Relaxed structures: Pm-3m CuAu3(111) on Fm-3m Au(111)

1 cell of CuAu3(111) on 4 of Au(111), with [1-10] along [10-1]; the film is strained by +2.8% and +2.8% in the plane and −2.9% along its normal. The learned potential PET-MAD placed the film on the substrate, for up to three pairs of terminations. DFT then relaxed up to 6 Å on each side of the interface, with the rest of the substrate held and the rest of the film rigid, and the same atoms of each slab alone.

The interface (35 Au and 5 Cu atoms), relaxed in r2SCAN+rVV10:
40
Lattice="5.8147 0 0 -2.9074 5.0357 0 0 0 34.56" pbc="T T F"
Au 0.001 1.676 6.869
Au 2.909 1.676 6.869
Au -1.452 4.194 6.869
Au 1.455 4.194 6.869
Au 1.454 2.514 9.297
Au 4.361 2.514 9.297
Au 0 5.032 9.297
Au 2.908 5.032 9.297
Au 1.454 0.839 11.668
Au 4.361 0.839 11.668
Au 0 3.357 11.668
Au 2.907 3.357 11.668
Au -0.002 1.677 14.014
Au 2.914 1.677 14.017
Au -1.451 4.197 14.022
Au 1.456 4.202 14.014
Au 1.466 2.515 16.346
Au 2.939 0.005 16.399
Au 5.808 0.008 16.402
Au -1.439 2.493 16.4
Cu 4.372 0.837 18.633
Au 1.466 0.813 18.677
Au -0.008 3.367 18.685
Au 2.942 3.368 18.678
Au 0.026 1.669 20.893
Au 2.934 1.669 20.887
Cu -1.43 4.188 20.905
Au 1.48 4.188 20.893
Au -1.415 2.502 23.113
Cu 1.492 2.502 23.113
Au -2.869 5.019 23.113
Au 0.039 5.019 23.113
Au 1.494 0.837 25.337
Au 0.051 3.332 25.335
Au 2.933 3.337 25.334
Cu 4.385 0.823 25.361
Cu -1.413 4.179 27.452
Au 0.008 1.638 27.616
Au 2.982 1.652 27.621
Au 1.486 4.22 27.621

The strained slab of Pm-3m CuAu3(111) alone (15 Au and 5 Cu atoms), relaxed in r2SCAN+rVV10:
20
Lattice="5.8147 0 0 -2.9074 5.0357 0 0 0 22.4" pbc="T T F"
Au 1.436 0.812 6.722
Au -0.055 3.396 6.727
Au 2.929 3.397 6.722
Cu 4.346 0.856 6.888
Au -0.011 1.705 8.981
Au 2.871 1.707 8.984
Cu -1.48 4.219 8.97
Au 1.431 4.204 8.98
Au 2.889 0.019 11.199
Au 5.796 0.019 11.199
Cu 1.435 2.537 11.199
Au 4.342 2.537 11.199
Au 1.437 0.872 13.423
Cu 4.328 0.858 13.446
Au -0.006 3.367 13.421
Au 2.876 3.372 13.42
Cu -1.47 4.214 15.537
Au -0.049 1.673 15.702
Au 2.925 1.687 15.707
Au 1.428 4.255 15.706
